Relaxed structures from a DFT study of the coincidence interface of Cu(111) with Al-terminated α-Al2O3(0001)

They can include metastable forms and reference structures, such as a clean host or a free molecule. Learned potentials proposed many of the starting structures, and made any amorphous part.

A slab (Al32Cu47O48), relaxed in r2SCAN with the first 127 atoms held:
127
Lattice="8.8491 2.1896 0 -6.3208 6.5688 0 0 0 29.1444" pbc="T T F"
Cu -3.792 5.835 7.545
Cu -2.526 3.652 7.552
Cu -0.007 3.645 7.533
Cu 2.534 3.639 7.533
Cu 1.268 5.843 7.533
Cu -1.272 1.439 7.609
Cu 1.252 1.449 7.556
Cu 3.787 1.454 7.552
Cu 5.077 3.647 7.609
Cu 3.806 5.828 7.556
Cu -1.263 5.85 7.556
Cu -0.01 8.041 7.609
Cu 2.534 8.021 7.552
Cu -0.001 0.689 9.621
Cu 2.512 0.711 9.591
Cu -1.284 2.908 9.578
Cu 1.255 2.94 9.561
Cu 3.811 2.902 9.578
Cu -2.532 5.128 9.591
Cu 0.026 5.102 9.561
Cu 2.514 5.085 9.561
Cu 5.091 5.122 9.621
Cu -1.295 7.316 9.621
Cu 1.269 7.317 9.578
Cu 3.815 7.288 9.591
Cu 6.322 2.916 9.786
Cu -0.006 2.172 11.538
Cu 2.518 2.186 11.533
Cu -1.258 4.385 11.533
Cu 3.809 4.377 11.538
Cu -0.008 6.578 11.538
Cu 2.534 6.556 11.533
Cu -3.765 4.362 11.742
Cu -5.081 6.549 11.742
Cu -2.529 6.595 11.742
Cu 5.018 2.172 11.899
Cu 7.618 2.159 11.899
Cu 6.329 4.417 11.899
Cu 1.265 4.376 12.251
Cu 1.304 1.73 13.528
Cu -0.781 3.175 13.527
Cu 3.327 3.204 13.527
Cu -1.045 5.665 13.528
Cu 3.537 5.732 13.528
Cu 1.248 6.748 13.527
Cu -3.792 5.835 13.676
Cu 6.322 2.916 13.816
Al 4.393 1.114 14.759
Al -3.124 3.297 14.759
Al 1.265 4.376 14.778
Al 2.525 8.716 14.759
O 2.881 0.731 15.507
O 0.488 1.496 15.458
O 7.301 1.854 15.508
O 4.912 2.598 15.508
O 2.369 3.216 15.477
O -0.291 3.999 15.477
O 6.751 4.295 15.508
O -2.7 4.798 15.507
O 4.148 5.142 15.458
O 1.717 5.911 15.477
O -0.84 6.489 15.458
O 3.613 7.598 15.507
Al -0.623 2.528 16.447
Al 3.809 3.664 16.447
Al 0.609 6.935 16.447
Al -3.792 5.835 16.482
Al 1.914 1.814 16.687
Al 6.322 2.916 16.735
Al -1.278 5.094 16.687
Al 3.159 6.219 16.687
O -1.028 1.184 17.7
O 3.394 2.289 17.693
O 0.761 2.877 17.676
O -1.607 3.575 17.693
O 5.176 3.986 17.7
O -4.204 4.471 17.709
O 2.815 4.688 17.676
O 0.22 5.562 17.676
O -2.404 6.16 17.709
O -4.767 6.875 17.709
O 2.008 7.263 17.693
O -0.353 7.958 17.7
Al -3.157 3.287 18.589
Al 1.265 4.376 18.568
Al -1.902 7.659 18.589
Al 2.533 8.749 18.589
Al -0.629 2.551 19.018
Al 3.793 3.648 19.018
Al -3.792 5.835 19.031
Al 0.631 6.929 19.018
O 3.04 0.754 19.925
O 0.401 1.367 19.921
O 7.463 1.847 19.92
O 4.825 2.462 19.92
O 2.249 3.344 19.909
O -0.121 4.039 19.909
O 6.677 4.439 19.92
O -2.759 4.65 19.925
O 4.303 5.131 19.921
O 1.666 5.744 19.909
O -0.908 6.629 19.921
O 3.514 7.724 19.925
Al 1.897 1.822 20.939
Al 6.322 2.916 20.941
Al -1.263 5.105 20.939
Al 3.16 6.2 20.939
Al 1.265 4.376 21.163
Al 5.689 5.47 21.177
Al -1.895 7.66 21.177
Al 2.529 8.755 21.177
O 1.419 0.472 22.129
O 5.844 1.567 22.129
O 3.304 2.084 22.127
O 0.967 2.912 22.12
O 7.729 3.177 22.129
O -1.739 3.756 22.127
O 5.392 4.004 22.129
O 2.682 4.85 22.12
O 0.146 5.366 22.12
O -2.193 6.194 22.129
O 4.568 6.461 22.129
O 2.23 7.287 22.127
Al -0.63 2.551 22.393
Al 3.793 3.647 22.393
Al -3.792 5.835 22.397
Al 0.632 6.929 22.393

A slab (Al32Cu48O48), relaxed in r2SCAN with the first 128 atoms held:
128
Lattice="8.8491 2.1896 0 -6.3208 6.5688 0 0 0 29.1444" pbc="T T F"
Cu -2.809 4.423 7.338
Cu -4.066 6.628 7.374
Cu 6.001 2.247 7.224
Cu 2.194 4.411 7.238
Cu 0.946 6.618 7.236
Cu 3.5 6.63 7.249
Cu -1.547 2.236 7.333
Cu 3.474 2.224 7.288
Cu 8.558 2.246 7.284
Cu 4.732 4.439 7.255
Cu -1.555 6.607 7.299
Cu 0.988 2.223 7.428
Cu -0.294 4.405 7.37
Cu 2.194 5.869 9.217
Cu 0.916 8.089 9.242
Cu 4.713 1.512 9.288
Cu 3.404 3.693 9.255
Cu 5.97 3.719 9.271
Cu -5.358 5.888 9.317
Cu 4.765 5.892 9.323
Cu -0.295 1.476 9.407
Cu -1.583 3.658 9.44
Cu -2.779 5.895 9.389
Cu -0.287 5.872 9.368
Cu 0.942 3.706 9.458
Cu 2.23 1.449 9.597
Cu 4.618 3.06 11.218
Cu 3.444 5.217 11.246
Cu 2.179 7.271 11.185
Cu 7.117 2.983 11.299
Cu -4.085 5.221 11.336
Cu -0.392 7.393 11.29
Cu -1.535 5.13 11.42
Cu -0.302 2.88 11.462
Cu 2.193 2.976 11.511
Cu 0.826 0.655 11.718
Cu -2.819 7.432 12.083
Cu 1.119 5.147 12.247
Cu 5.829 5.2 12.201
Cu 1.176 7.892 13.152
Cu 5.408 2.56 13.313
Cu 3.454 4.119 13.328
Cu 3.408 6.7 13.287
Cu -1.304 1.639 13.44
Cu -2.97 5.312 13.437
Cu -0.718 6.398 13.376
Cu -0.807 3.988 13.466
Cu 1.268 2.17 13.562
Al 1.254 4.417 14.842
Al 5.633 5.378 14.791
Al -2.051 7.617 14.909
Al 2.536 8.706 14.929
O 4.071 5.039 15.439
O 2.761 0.689 15.549
O 0.45 1.51 15.48
O 4.869 2.569 15.454
O 2.288 3.164 15.47
O -0.324 4.008 15.486
O 6.759 4.245 15.462
O -2.747 4.741 15.467
O -0.882 6.467 15.498
O 3.592 7.484 15.463
O 0.964 8.362 15.54
O 1.698 5.876 15.561
Al 3.747 3.594 16.432
Al -0.671 2.526 16.45
Al -3.848 5.769 16.458
Al 0.584 6.892 16.463
Al 1.851 1.778 16.72
Al 6.29 2.87 16.682
Al -1.315 5.069 16.688
Al 3.104 6.141 16.692
O -1.074 1.15 17.692
O 3.351 2.234 17.687
O 0.707 2.846 17.696
O -1.66 3.543 17.679
O 5.137 3.933 17.668
O 2.773 4.621 17.696
O 0.167 5.524 17.705
O -2.461 6.114 17.695
O 4.601 6.602 17.688
O -4.834 6.812 17.703
O 1.973 7.214 17.723
O -0.398 7.924 17.697
Al 1.219 4.339 18.588
Al 5.643 5.42 18.578
Al -1.942 7.609 18.589
Al 2.474 8.709 18.6
Al -0.676 2.507 19.019
Al 3.746 3.599 19.013
Al -3.846 5.786 19.022
Al 0.586 6.886 19.023
O 0.351 1.322 19.925
O 4.777 2.417 19.917
O 2.204 3.297 19.918
O -0.17 3.992 19.919
O 6.627 4.392 19.911
O -2.807 4.603 19.914
O 4.256 5.085 19.914
O 1.616 5.699 19.924
O -0.958 6.585 19.922
O -3.331 7.276 19.916
O 3.469 7.677 19.932
O 1.093 8.372 19.928
Al 1.849 1.775 20.941
Al 6.273 2.871 20.94
Al -1.312 5.06 20.938
Al 3.113 6.153 20.942
Al 1.216 4.329 21.175
Al 5.641 5.425 21.168
Al -1.944 7.615 21.174
Al 2.481 8.709 21.185
O 1.372 0.427 22.133
O 5.794 1.521 22.128
O 3.257 2.036 22.126
O 0.919 2.864 22.129
O 7.679 3.133 22.132
O -1.79 3.709 22.122
O 5.343 3.96 22.122
O 2.635 4.804 22.128
O 0.095 5.32 22.128
O -2.243 6.147 22.124
O 4.522 6.413 22.126
O 2.183 7.242 22.135
Al -0.679 2.507 22.396
Al 3.746 3.6 22.392
Al -3.841 5.787 22.394
Al 0.583 6.884 22.396

A slab (Al32Cu49O48), relaxed in r2SCAN with the first 129 atoms held:
129
Lattice="8.8491 2.1896 0 -6.3208 6.5688 0 0 0 29.1444" pbc="T T F"
Cu -2.33 3.674 7.016
Cu -3.587 5.87 6.999
Cu -1.049 1.48 7.046
Cu 1.477 1.498 7.01
Cu 4.016 1.489 7.03
Cu 0.216 3.682 6.999
Cu -1.045 5.873 7.016
Cu 2.759 8.059 7.037
Cu 2.753 3.674 7.085
Cu 5.291 3.677 7.123
Cu 1.498 5.867 7.065
Cu 4.018 5.859 7.104
Cu 0.23 8.069 7.079
Cu 2.717 0.754 9.037
Cu -1.086 2.962 9.02
Cu -2.353 5.139 9.018
Cu 0.209 5.122 9.05
Cu 0.204 0.766 9.068
Cu 1.429 2.94 9.087
Cu 4.03 2.912 9.109
Cu -4.841 5.143 9.116
Cu -1.037 7.329 9.07
Cu 1.528 7.35 9.082
Cu 6.587 2.967 9.222
Cu 2.749 5.105 9.16
Cu 5.287 5.127 9.181
Cu -1.196 4.418 11.035
Cu 0.323 6.58 11.01
Cu -0.123 2.181 11.094
Cu 2.662 2.178 11.069
Cu -2.357 6.564 11.062
Cu 5.398 2.152 11.184
Cu 4.064 4.229 11.177
Cu -3.676 4.393 11.23
Cu 1.406 4.364 11.185
Cu 2.771 6.569 11.167
Cu -4.973 6.681 11.151
Cu 7.782 2.033 12.216
Cu -2.381 2.477 12.283
Cu -0.825 6.919 12.983
Cu 2.997 0.848 13.083
Cu 2.427 3.365 13.145
Cu -0.177 3.92 13.078
Cu 1.553 6.02 13.146
Cu 0.651 1.554 13.208
Cu -2.485 5.031 13.22
Cu 4.014 5.305 13.223
Cu -5.093 5.514 13.202
Cu 4.955 2.923 13.355
Al 8.723 2.194 14.938
Al -3.088 3.229 14.908
Al 1.24 4.393 15.042
Al -1.877 7.65 15.054
O -2.689 4.823 15.432
O 3.59 7.611 15.439
O 2.846 0.754 15.507
O 0.47 1.536 15.452
O 4.895 2.671 15.471
O 2.361 3.205 15.502
O -0.339 4.013 15.507
O 4.137 5.15 15.458
O 1.736 5.95 15.491
O 7.22 1.832 15.572
O 6.783 4.267 15.57
O -0.801 6.46 15.562
Al 3.793 3.679 16.448
Al -3.809 5.834 16.413
Al -0.633 2.54 16.462
Al 0.624 6.936 16.493
Al 1.894 1.821 16.683
Al 6.323 2.925 16.728
Al -1.276 5.099 16.704
Al 3.157 6.224 16.666
O -1.028 1.19 17.728
O 3.392 2.286 17.689
O 0.757 2.887 17.689
O -1.615 3.591 17.714
O 5.165 3.987 17.707
O -4.197 4.473 17.664
O 2.806 4.694 17.679
O 0.226 5.56 17.716
O -2.422 6.169 17.69
O -4.786 6.867 17.684
O 2.019 7.262 17.713
O -0.362 7.97 17.735
Al -3.167 3.291 18.592
Al 1.267 4.377 18.598
Al -1.91 7.659 18.604
Al 2.528 8.754 18.604
Al -0.638 2.552 19.03
Al 3.793 3.647 19.021
Al -3.799 5.84 19.006
Al 0.626 6.932 19.04
O 3.031 0.754 19.921
O 0.399 1.37 19.933
O 7.46 1.847 19.94
O 4.816 2.465 19.935
O 2.249 3.348 19.919
O -0.124 4.037 19.93
O 6.668 4.441 19.931
O -2.77 4.656 19.919
O 4.295 5.139 19.919
O 1.662 5.747 19.932
O -0.918 6.628 19.934
O 3.515 7.727 19.924
Al 1.893 1.824 20.946
Al -1.271 5.106 20.947
Al 3.157 6.204 20.946
Al 6.316 2.919 20.953
Al 8.846 2.19 21.188
Al 1.26 4.379 21.184
Al 5.683 5.472 21.178
Al -1.9 7.661 21.187
O 1.416 0.474 22.137
O 5.838 1.568 22.142
O 3.298 2.084 22.135
O 0.964 2.913 22.135
O 7.724 3.18 22.142
O -1.748 3.758 22.131
O 5.385 4.009 22.136
O 2.68 4.852 22.133
O 0.139 5.369 22.137
O -2.2 6.195 22.135
O 4.564 6.462 22.131
O 2.228 7.29 22.138
Al -0.636 2.556 22.4
Al 3.788 3.646 22.403
Al -3.798 5.836 22.401
Al 0.629 6.932 22.405

A slab (Al32Cu50O48), relaxed in r2SCAN with the first 130 atoms held:
130
Lattice="8.8491 2.1896 0 -6.3208 6.5688 0 0 0 29.1444" pbc="T T F"
Cu 2.147 0.594 6.987
Cu -2.912 4.969 6.999
Cu -0.377 0.585 6.936
Cu 5.933 2.786 6.94
Cu 0.873 7.153 6.931
Cu -1.644 2.774 6.96
Cu 0.889 2.781 6.985
Cu 3.406 2.782 6.97
Cu -0.386 4.962 6.981
Cu 2.131 4.966 6.962
Cu 4.67 4.973 6.962
Cu -1.646 7.163 6.96
Cu 3.404 7.157 6.972
Cu 7.2 2.039 8.948
Cu -0.355 2.021 8.988
Cu 4.67 2.075 8.996
Cu -1.642 4.209 9.028
Cu 5.935 4.244 8.997
Cu 3.375 4.257 8.996
Cu -5.438 6.423 9.015
Cu -0.39 6.423 9.009
Cu 2.107 6.416 8.991
Cu 4.655 6.426 9.031
Cu -2.892 6.453 9.016
Cu 2.159 2.071 9.06
Cu 0.88 4.222 9.052
Cu 7.24 3.444 10.991
Cu 4.58 3.628 11.008
Cu -1.64 5.624 11.046
Cu -4.09 5.744 11.034
Cu 2.108 7.844 11.033
Cu -0.397 7.94 11.023
Cu 0.993 1.282 11.102
Cu 3.467 1.425 11.109
Cu -0.351 3.351 11.065
Cu -2.972 3.512 11.083
Cu 0.78 5.616 11.114
Cu 3.268 5.725 11.055
Cu 2.099 3.563 12.233
Cu -2.182 2.327 13.014
Cu -0.845 6.708 13.031
Cu 3.51 7.705 13.01
Cu 7.283 1.992 13.07
Cu 4.794 2.577 13.077
Cu -2.848 4.932 13.106
Cu 4.166 5.069 13.113
Cu 2.641 0.83 13.222
Cu -0.406 4.297 13.178
Cu 1.731 6.069 13.21
Cu 0.28 1.848 13.25
Al 1.335 4.32 14.918
Al 0.013 0.006 15.008
Al 4.428 1.114 15.034
Al -3.148 3.299 15.032
O 1.75 5.914 15.441
O 2.826 0.745 15.47
O 0.482 1.58 15.463
O 7.28 1.849 15.507
O 4.921 2.66 15.512
O -0.279 4.051 15.465
O 6.796 4.304 15.536
O -2.667 4.856 15.499
O 4.11 5.124 15.496
O -0.795 6.492 15.518
O 3.628 7.576 15.53
O 2.383 3.183 15.565
Al 0.652 6.934 16.439
Al -0.616 2.585 16.452
Al 3.808 3.66 16.472
Al -3.785 5.85 16.462
Al 1.911 1.847 16.707
Al 6.341 2.931 16.703
Al -1.242 5.128 16.686
Al 3.171 6.207 16.689
O -1.01 1.201 17.701
O 3.41 2.287 17.718
O 0.763 2.902 17.705
O -1.596 3.61 17.697
O 5.195 3.997 17.712
O -4.178 4.481 17.703
O 2.83 4.699 17.713
O 0.253 5.574 17.692
O -2.394 6.193 17.697
O -4.762 6.89 17.698
O 2.032 7.274 17.691
O -0.331 7.975 17.706
Al 0.015 0.008 18.599
Al 4.447 1.105 18.608
Al -3.14 3.299 18.602
Al 1.282 4.391 18.6
Al -0.612 2.564 19.025
Al 3.812 3.66 19.033
Al -3.774 5.852 19.027
Al 0.649 6.943 19.019
O 3.057 0.765 19.935
O 0.42 1.381 19.93
O 7.481 1.86 19.925
O -2.154 2.265 19.928
O 4.843 2.477 19.938
O 2.27 3.359 19.933
O -0.104 4.052 19.928
O -2.741 4.667 19.928
O 4.322 5.146 19.936
O -5.317 5.548 19.924
O 1.68 5.762 19.929
O -0.89 6.642 19.928
Al -1.245 5.12 20.949
Al 3.178 6.215 20.949
Al 1.915 1.835 20.952
Al 6.341 2.93 20.95
Al 0.019 0.011 21.183
Al 4.444 1.106 21.191
Al -3.142 3.295 21.187
Al 1.283 4.39 21.186
O 1.437 0.485 22.137
O 5.865 1.58 22.139
O 3.322 2.096 22.143
O 0.985 2.924 22.138
O 7.748 3.191 22.135
O -1.723 3.771 22.137
O 5.412 4.019 22.141
O 2.701 4.866 22.138
O 0.162 5.38 22.138
O -2.174 6.208 22.14
O 4.587 6.478 22.137
O 2.25 7.304 22.135
Al -0.614 2.565 22.404
Al 3.812 3.661 22.402
Al -3.773 5.851 22.407
Al 0.652 6.943 22.404

A slab (Al32Cu51O48), relaxed in r2SCAN with the first 131 atoms held:
131
Lattice="8.8491 2.1896 0 -6.3208 6.5688 0 0 0 29.1444" pbc="T T F"
Cu 6.314 4.378 6.846
Cu -3.8 4.377 6.873
Cu 5.062 2.184 6.846
Cu 7.588 2.197 6.846
Cu 0.004 2.201 6.879
Cu 2.537 2.195 6.897
Cu -1.263 4.37 6.897
Cu 1.265 4.379 6.921
Cu 3.781 4.376 6.879
Cu -5.054 6.577 6.873
Cu -2.522 6.563 6.873
Cu 0.009 6.561 6.879
Cu 2.52 6.573 6.897
Cu -1.27 1.481 8.883
Cu 1.261 1.483 8.915
Cu 3.812 1.462 8.914
Cu -2.536 3.632 8.914
Cu 5.042 3.634 8.883
Cu -3.792 5.839 8.902
Cu -1.242 5.83 8.915
Cu 3.775 5.825 8.915
Cu 0.021 8.024 8.883
Cu 2.517 8.044 8.914
Cu 2.518 3.649 8.98
Cu 0.006 3.659 8.98
Cu 1.271 5.83 8.98
Cu -0.025 0.777 10.928
Cu 2.515 0.769 10.912
Cu 6.321 2.92 10.887
Cu -2.487 5.102 10.912
Cu 5.029 5.064 10.928
Cu -1.21 7.297 10.928
Cu 3.766 7.267 10.912
Cu -1.231 2.946 11.006
Cu 3.754 2.934 11.006
Cu 1.271 7.258 11.006
Cu 1.264 2.939 11.113
Cu 0.017 5.1 11.113
Cu 2.512 5.099 11.113
Cu -3.754 4.392 12.833
Cu -5.064 6.53 12.833
Cu -2.558 6.595 12.833
Cu 5.054 2.236 12.913
Cu 7.547 2.164 12.913
Cu 6.362 4.359 12.913
Cu 0.031 2.103 13.115
Cu 3.853 4.449 13.115
Cu -0.09 6.586 13.115
Cu 2.542 2.242 13.171
Cu -1.225 4.342 13.171
Cu 2.477 6.554 13.171
Al 1.265 4.379 14.881
Al -3.169 3.304 15.017
Al -6.299 6.567 15.017
Al -1.908 7.647 15.017
O 2.362 3.183 15.411
O -0.32 4.027 15.411
O 1.752 5.928 15.411
O 0.474 1.566 15.491
O 7.291 1.851 15.533
O 4.911 2.614 15.533
O 6.762 4.294 15.533
O 4.096 5.101 15.491
O -0.776 6.471 15.491
O 2.843 0.743 15.557
O -2.674 4.83 15.557
O 3.625 7.565 15.557
Al -0.641 2.569 16.444
Al 3.785 3.634 16.444
Al 0.65 6.935 16.444
Al -3.792 5.839 16.491
Al 1.886 1.823 16.699
Al 6.321 2.92 16.706
Al -1.26 5.119 16.699
Al 3.168 6.196 16.699
O -1.029 1.193 17.712
O 3.378 2.289 17.703
O 0.754 2.904 17.677
O -1.602 3.595 17.703
O 5.171 3.986 17.712
O -4.198 4.466 17.726
O 2.798 4.675 17.677
O 0.242 5.56 17.677
O -2.4 6.174 17.726
O -4.778 6.877 17.726
O 2.019 7.254 17.703
O -0.348 7.959 17.712
Al 4.423 1.101 18.606
Al -3.154 3.284 18.606
Al 1.265 4.379 18.596
Al 2.525 8.754 18.606
Al -0.629 2.552 19.023
Al 3.794 3.653 19.023
Al -3.792 5.839 19.042
Al 0.629 6.933 19.023
O 3.039 0.757 19.939
O 0.4 1.373 19.934
O 7.463 1.849 19.931
O 4.823 2.466 19.931
O 2.25 3.348 19.923
O -0.121 4.041 19.923
O 6.678 4.444 19.931
O -2.759 4.654 19.939
O 4.3 5.134 19.934
O 1.665 5.749 19.923
O -0.907 6.631 19.934
O 3.514 7.727 19.939
Al 1.897 1.826 20.953
Al 6.321 2.92 20.95
Al -1.263 5.109 20.953
Al 3.16 6.204 20.953
Al 0.001 0 21.191
Al 4.425 1.094 21.191
Al -3.16 3.285 21.191
Al 1.265 4.379 21.18
O 1.419 0.476 22.144
O 5.843 1.571 22.14
O 3.304 2.088 22.141
O 0.967 2.915 22.135
O 7.728 3.18 22.14
O -1.74 3.759 22.141
O 5.392 4.008 22.14
O 2.681 4.854 22.135
O 0.145 5.369 22.135
O -2.193 6.197 22.144
O 4.568 6.464 22.144
O 2.229 7.291 22.141
Al -0.63 2.554 22.405
Al 3.793 3.652 22.405
Al -3.792 5.839 22.41
Al 0.631 6.933 22.405

A slab (Al32Cu55O48), relaxed in r2SCAN with the first 135 atoms held:
135
Lattice="8.8491 2.1896 0 -6.3208 6.5688 0 0 0 29.1444" pbc="T T F"
Cu -1.371 4.161 6.04
Cu -2.635 6.362 6.048
Cu 7.479 1.973 6.036
Cu -3.907 4.171 6.048
Cu 6.206 4.162 6.045
Cu -0.099 6.352 6.044
Cu -0.104 1.977 6.053
Cu 2.424 1.986 6.084
Cu 4.95 1.976 6.063
Cu 1.164 4.165 6.076
Cu 3.682 4.167 6.09
Cu -5.164 6.367 6.054
Cu 2.425 6.359 6.059
Cu 1.162 1.259 8.113
Cu 3.689 1.252 8.111
Cu -2.645 3.431 8.069
Cu -0.104 3.429 8.091
Cu 4.943 3.43 8.117
Cu 7.473 3.426 8.069
Cu -3.907 5.638 8.085
Cu -1.369 5.624 8.062
Cu 1.172 5.628 8.107
Cu 3.68 5.633 8.11
Cu -0.093 7.807 8.084
Cu 2.425 7.822 8.092
Cu 2.42 3.438 8.158
Cu -0.109 0.531 10.128
Cu -1.379 2.676 10.094
Cu 6.211 2.691 10.142
Cu -2.646 4.904 10.094
Cu -0.101 4.899 10.109
Cu 4.928 4.901 10.149
Cu -1.345 7.084 10.121
Cu 1.144 2.699 10.223
Cu 3.682 2.7 10.215
Cu 2.428 4.9 10.214
Cu -3.888 7.093 10.169
Cu 1.187 7.089 10.161
Cu 3.688 7.089 10.161
Cu -1.375 4.091 12.043
Cu 7.512 1.98 12.201
Cu -3.875 4.159 12.227
Cu 6.165 4.209 12.15
Cu -5.222 6.376 12.168
Cu -2.535 6.384 12.178
Cu -0.048 6.363 12.177
Cu -0.133 1.954 12.281
Cu 2.417 1.962 12.306
Cu 4.958 1.963 12.252
Cu 1.128 4.178 12.268
Cu 3.664 4.16 12.306
Cu 2.447 6.344 12.289
Cu -1.14 5.241 14
Cu -3.879 5.8 13.988
Cu 6.309 2.871 14.051
Al 0.004 0.024 14.799
Al 4.378 1.141 14.791
Al 1.336 4.374 14.834
Al 5.626 5.452 14.788
O 0.458 1.526 15.479
O 7.304 1.872 15.508
O 4.921 2.599 15.535
O 2.363 3.179 15.484
O -0.278 4.083 15.478
O 6.729 4.309 15.485
O -2.705 4.78 15.503
O 4.122 5.125 15.507
O -5.226 5.433 15.492
O 1.73 5.912 15.482
O -0.875 6.524 15.516
O -3.454 7.265 15.485
Al -0.635 2.564 16.402
Al 3.778 3.657 16.44
Al 0.634 6.933 16.423
Al -3.802 5.842 16.543
Al 1.875 1.834 16.652
Al 3.146 6.193 16.657
Al 6.315 2.926 16.79
Al -1.26 5.116 16.769
O -1.038 1.204 17.707
O 3.381 2.279 17.687
O 0.735 2.901 17.676
O -1.629 3.583 17.685
O 5.164 3.985 17.722
O -4.215 4.479 17.715
O 2.807 4.685 17.701
O 0.226 5.58 17.707
O -2.414 6.165 17.733
O -4.771 6.89 17.717
O 2.014 7.278 17.679
O -0.352 7.957 17.709
Al 4.413 1.107 18.603
Al 8.845 2.192 18.589
Al 1.263 4.378 18.585
Al 5.675 5.48 18.602
Al -0.634 2.558 19.011
Al 3.779 3.656 19.019
Al 0.629 6.936 19.021
Al -3.805 5.846 19.061
O 3.032 0.763 19.939
O 0.394 1.375 19.926
O 7.455 1.856 19.922
O 4.814 2.471 19.928
O 2.24 3.349 19.922
O -0.132 4.046 19.918
O 6.671 4.45 19.925
O -2.767 4.657 19.934
O 4.294 5.139 19.934
O 1.659 5.754 19.925
O -0.916 6.638 19.932
O 3.502 7.73 19.933
Al 6.313 2.925 20.944
Al 1.887 1.831 20.951
Al -1.27 5.114 20.95
Al 3.151 6.207 20.952
Al 4.418 1.1 21.189
Al 8.84 2.195 21.182
Al 1.256 4.384 21.174
Al 5.681 5.478 21.187
O 1.41 0.479 22.137
O 5.837 1.576 22.137
O 3.296 2.091 22.14
O 0.958 2.92 22.131
O 7.72 3.185 22.133
O -1.749 3.765 22.138
O 5.384 4.012 22.137
O 2.673 4.857 22.134
O 0.137 5.373 22.132
O -2.202 6.202 22.141
O 4.561 6.471 22.14
O 2.222 7.298 22.136
Al -0.639 2.559 22.399
Al 3.785 3.655 22.402
Al -3.801 5.845 22.414
Al 0.624 6.937 22.4

A slab (Al32Cu53O48), relaxed in r2SCAN with the first 133 atoms held:
133
Lattice="8.8491 2.1896 0 -6.3208 6.5688 0 0 0 29.1444" pbc="T T F"
Cu -0.859 4.096 6.395
Cu -2.127 6.286 6.413
Cu 0.408 1.911 6.412
Cu 2.93 1.912 6.421
Cu 5.455 1.904 6.389
Cu -3.392 4.104 6.398
Cu 1.671 4.105 6.405
Cu 4.19 4.104 6.396
Cu 6.723 4.096 6.384
Cu -4.658 6.293 6.431
Cu 0.401 6.285 6.414
Cu 2.922 6.297 6.413
Cu 1.661 8.48 6.399
Cu -0.861 1.184 8.437
Cu -2.119 3.364 8.422
Cu 0.414 3.374 8.445
Cu 2.926 3.379 8.449
Cu 5.45 3.361 8.411
Cu -0.865 5.541 8.439
Cu 4.187 5.575 8.426
Cu 0.399 7.742 8.436
Cu 1.673 1.184 8.469
Cu 4.194 1.175 8.464
Cu -3.387 5.559 8.463
Cu 1.668 5.566 8.474
Cu 2.916 7.758 8.465
Cu 5.437 4.828 10.421
Cu 0.399 0.472 10.516
Cu 1.676 2.639 10.528
Cu 6.704 2.637 10.461
Cu -0.826 2.657 10.472
Cu 4.165 2.655 10.488
Cu -2.122 4.798 10.515
Cu 0.407 4.84 10.515
Cu 2.964 4.864 10.52
Cu -3.397 7.003 10.54
Cu -0.846 6.969 10.474
Cu 1.674 7.019 10.547
Cu 4.166 7.03 10.501
Cu 5.379 1.795 12.431
Cu 6.724 4.239 12.4
Cu -3.456 4.098 12.486
Cu 1.733 4.145 12.488
Cu -2.156 6.246 12.549
Cu 1.637 8.531 12.525
Cu 0.414 1.909 12.639
Cu 2.913 1.874 12.608
Cu -0.797 4.129 12.631
Cu 4.237 4.092 12.604
Cu -4.744 6.216 12.581
Cu 0.476 6.285 12.625
Cu 3.1 6.173 13.796
Cu 6.385 2.863 14.203
Al 0.088 0.026 14.914
Al -3.094 3.309 14.906
Al 1.26 4.314 14.933
Al -1.894 7.604 14.914
O 2.874 0.729 15.525
O 0.503 1.543 15.528
O 2.393 3.194 15.535
O -0.3 4.004 15.519
O -2.649 4.811 15.54
O 4.175 5.115 15.494
O 1.793 5.881 15.469
O -0.762 6.484 15.521
O 3.636 7.535 15.494
O 7.379 1.862 15.607
O 4.962 2.553 15.58
O 6.76 4.272 15.59
Al -0.594 2.547 16.492
Al 3.825 3.636 16.466
Al -3.757 5.827 16.467
Al 0.669 6.905 16.467
Al 1.934 1.816 16.702
Al -1.234 5.1 16.699
Al 3.202 6.184 16.757
Al 6.358 2.9 16.876
O 3.431 2.272 17.73
O 0.791 2.869 17.737
O -1.577 3.572 17.736
O -4.163 4.459 17.731
O 2.85 4.67 17.727
O 0.274 5.547 17.711
O -2.373 6.155 17.735
O -4.744 6.851 17.717
O 2.052 7.249 17.722
O -0.993 1.182 17.772
O 5.198 3.979 17.752
O -0.307 7.935 17.766
Al -3.12 3.283 18.638
Al 1.299 4.36 18.62
Al -6.274 6.548 18.637
Al -1.872 7.642 18.632
Al -3.754 5.826 19.047
Al -0.59 2.542 19.065
Al 3.825 3.633 19.058
Al 0.665 6.911 19.059
O 0.44 1.354 19.967
O -2.137 2.239 19.966
O 4.861 2.449 19.963
O 2.286 3.332 19.958
O -0.086 4.029 19.96
O -2.727 4.641 19.962
O 4.337 5.12 19.963
O -5.295 5.522 19.956
O 1.703 5.732 19.954
O -0.875 6.612 19.964
O -3.248 7.309 19.959
O 1.181 8.399 19.963
Al 1.933 1.809 20.982
Al 6.358 2.903 20.984
Al -1.229 5.093 20.983
Al 3.198 6.188 20.979
Al -3.125 3.268 21.22
Al 1.301 4.364 21.212
Al -6.283 6.554 21.219
Al -1.859 7.647 21.217
O 1.456 0.459 22.171
O 5.88 1.554 22.17
O 3.34 2.07 22.168
O 1.003 2.899 22.168
O 7.765 3.164 22.172
O -1.706 3.744 22.17
O 5.427 3.992 22.173
O 2.718 4.839 22.165
O 0.181 5.354 22.168
O -2.158 6.182 22.171
O 4.604 6.449 22.17
O 2.268 7.276 22.167
Al -0.595 2.539 22.436
Al 3.828 3.634 22.434
Al -3.756 5.823 22.438
Al 0.669 6.918 22.435
